Relaxed crystal structures

Nd2SiO5 (C2/c), relaxed in r2SCAN:
{"group": "C2/c", "cell": {"a": 14.794, "b": 6.893, "c": 10.844, "beta": 122.13}, "sites": [["Nd", "8f", 0.0376, 0.2482, 0.4613], ["Nd", "8f", 0.1427, 0.1326, 0.8296], ["Si", "8f", 0.1795, 0.4108, 0.313], ["O", "8f", 0.0191, 0.0939, 0.8988], ["O", "8f", 0.0927, 0.5166, 0.1586], ["O", "8f", 0.117, 0.2132, 0.3112], ["O", "8f", 0.2071, 0.1362, 0.6683], ["O", "8f", 0.1951, 0.448, 0.9445]]}

Lu2O2(CO3) (C2/c), relaxed in r2SCAN:
{"group": "C2/c", "cell": {"a": 11.337, "b": 6.557, "c": 15.307, "beta": 104.49}, "sites": [["Lu", "8f", 0.0528, 0.0913, 0.409], ["Lu", "8f", 0.1132, 0.4194, 0.5972], ["Lu", "8f", 0.214, 0.4227, 0.9102], ["C", "4e", 0, 0.7896, 0.25], ["C", "8f", 0.1859, 0.2296, 0.2497], ["O", "4e", 0, 0.9829, 0.25], ["O", "8f", 0.0241, 0.3055, 0.8256], ["O", "8f", 0.0692, 0.4126, 0.4526], ["O", "8f", 0.1044, 0.076, 0.5626], ["O", "8f", 0.1076, 0.2851, 0.1782], ["O", "8f", 0.1729, 0.2686, 0.3291], ["O", "8f", 0.2195, 0.3672, 0.7565], ["O", "8f", 0.2276, 0.0878, 0.9366]]}

La2O2(CO3) (C2/c), relaxed in SCAN:
{"group": "C2/c", "cell": {"a": 12.188, "b": 7.039, "c": 16.463, "beta": 104.28}, "sites": [["La", "8f", 0.0518, 0.0872, 0.4052], ["La", "8f", 0.1137, 0.4183, 0.5968], ["La", "8f", 0.2164, 0.4189, 0.9056], ["C", "4e", 0, 0.8036, 0.25], ["C", "8f", 0.1928, 0.2235, 0.2498], ["O", "4e", 0, 0.9849, 0.25], ["O", "8f", 0.0234, 0.2844, 0.8205], ["O", "8f", 0.067, 0.4155, 0.4478], ["O", "8f", 0.1031, 0.0808, 0.5593], ["O", "8f", 0.1242, 0.2692, 0.1802], ["O", "8f", 0.1743, 0.2658, 0.3211], ["O", "8f", 0.2171, 0.3675, 0.7516], ["O", "8f", 0.2295, 0.0846, 0.9405]]}

Sm2O2(CO3) (C2/c), relaxed in r2SCAN:
{"group": "C2/c", "cell": {"a": 11.82, "b": 6.826, "c": 15.935, "beta": 104.4}, "sites": [["Sm", "8f", 0.0522, 0.0891, 0.4065], ["Sm", "8f", 0.1131, 0.4191, 0.5972], ["Sm", "8f", 0.2153, 0.4206, 0.9072], ["C", "4e", 0, 0.7984, 0.25], ["C", "8f", 0.19, 0.226, 0.2498], ["O", "4e", 0, 0.9851, 0.25], ["O", "8f", 0.024, 0.2926, 0.8229], ["O", "8f", 0.0673, 0.415, 0.4489], ["O", "8f", 0.1037, 0.0801, 0.561], ["O", "8f", 0.1177, 0.2749, 0.1788], ["O", "8f", 0.1731, 0.2678, 0.3244], ["O", "8f", 0.2176, 0.3675, 0.7531], ["O", "8f", 0.2288, 0.0853, 0.9386]]}

Sm2O2(CO3) (Pbcn), relaxed in r2SCAN:
{"group": "Pbcn", "cell": {"a": 13.438, "b": 5.472, "c": 5.696}, "sites": [["Sm", "8d", 0.1639, 0.2365, 0.2202], ["C", "4c", 0, 0.7178, 0.25], ["O", "4c", 0, 0.4813, 0.25], ["O", "8d", 0.0745, 0.1627, 0.833], ["O", "8d", 0.2406, 0.4988, 0.477]]}

Sm2O2(CO3) (Cmcm), relaxed in r2SCAN:
{"group": "Cmcm", "cell": {"a": 11.825, "b": 6.821, "c": 15.439}, "sites": [["Sm", "8f", 0, 0.8402, 0.0965], ["Sm", "16h", 0.1637, 0.3307, 0.0935], ["C", "4c", 0, 0.5466, 0.25], ["C", "8g", 0.1914, 0.9767, 0.25], ["O", "4c", 0, 0.7337, 0.25], ["O", "8g", 0.2152, 0.3837, 0.25], ["O", "8f", 0, 0.4564, 0.1771], ["O", "16h", 0.1458, 0.0218, 0.1772], ["O", "8f", 0, 0.169, 0.0516], ["O", "16h", 0.1677, 0.666, 0.061]]}
